Relaxed structures from a DFT study of the gas-phase ligand exchange HfI4 + AlCl3 → HfClI3 + AlCl2I

They can include metastable forms and fragments. Learned potentials proposed many of the starting structures.

A free molecule (1 Hf and 4 I atoms, singlet), relaxed in ωB97X-D3(BJ):
5
pbc="F F F"
Hf 0.002 0.004 -0.001
I -1.756 -1.444 1.332
I -1.268 1.724 -1.549
I 1.535 1.307 1.707
I 1.487 -1.591 -1.489

A free molecule (1 Cl, 1 Hf and 3 I atoms, singlet), relaxed in ωB97X-D3(BJ):
5
pbc="F F F"
Hf -0.02 0.064 0.008
Cl -0.714 2.252 0.233
I -2.112 -1.545 0.131
I 1.18 -0.243 -2.327
I 1.666 -0.528 1.955

An intermediate (1 Al, 3 Cl, 1 Hf and 4 I atoms, singlet), relaxed in ωB97X-D3(BJ):
9
pbc="F F F"
Hf 0.467 -0.739 0.814
I -0.03 -0.045 3.328
I -0.367 -3.259 0.777
I 3.106 -1.013 0.837
I 0.517 -0.745 -2.192
Al -0.767 1.218 -1.297
Cl -1.646 2.615 -2.538
Cl 0.717 1.864 0.159
Cl -1.997 0.105 0.112

An intermediate (1 Al, 3 Cl, 1 Hf and 4 I atoms, singlet), relaxed in ωB97X-D3(BJ):
9
pbc="F F F"
Hf -1.412 -0.578 -0.164
I -3.028 -1.72 1.616
I -3.268 0.659 -1.601
I 0.237 0.055 2.064
I -0.432 -2.642 -1.455
Al 1.87 0.925 0.266
Cl 0.259 1.106 -1.245
Cl 2.6 2.805 0.782
Cl 3.175 -0.61 -0.263
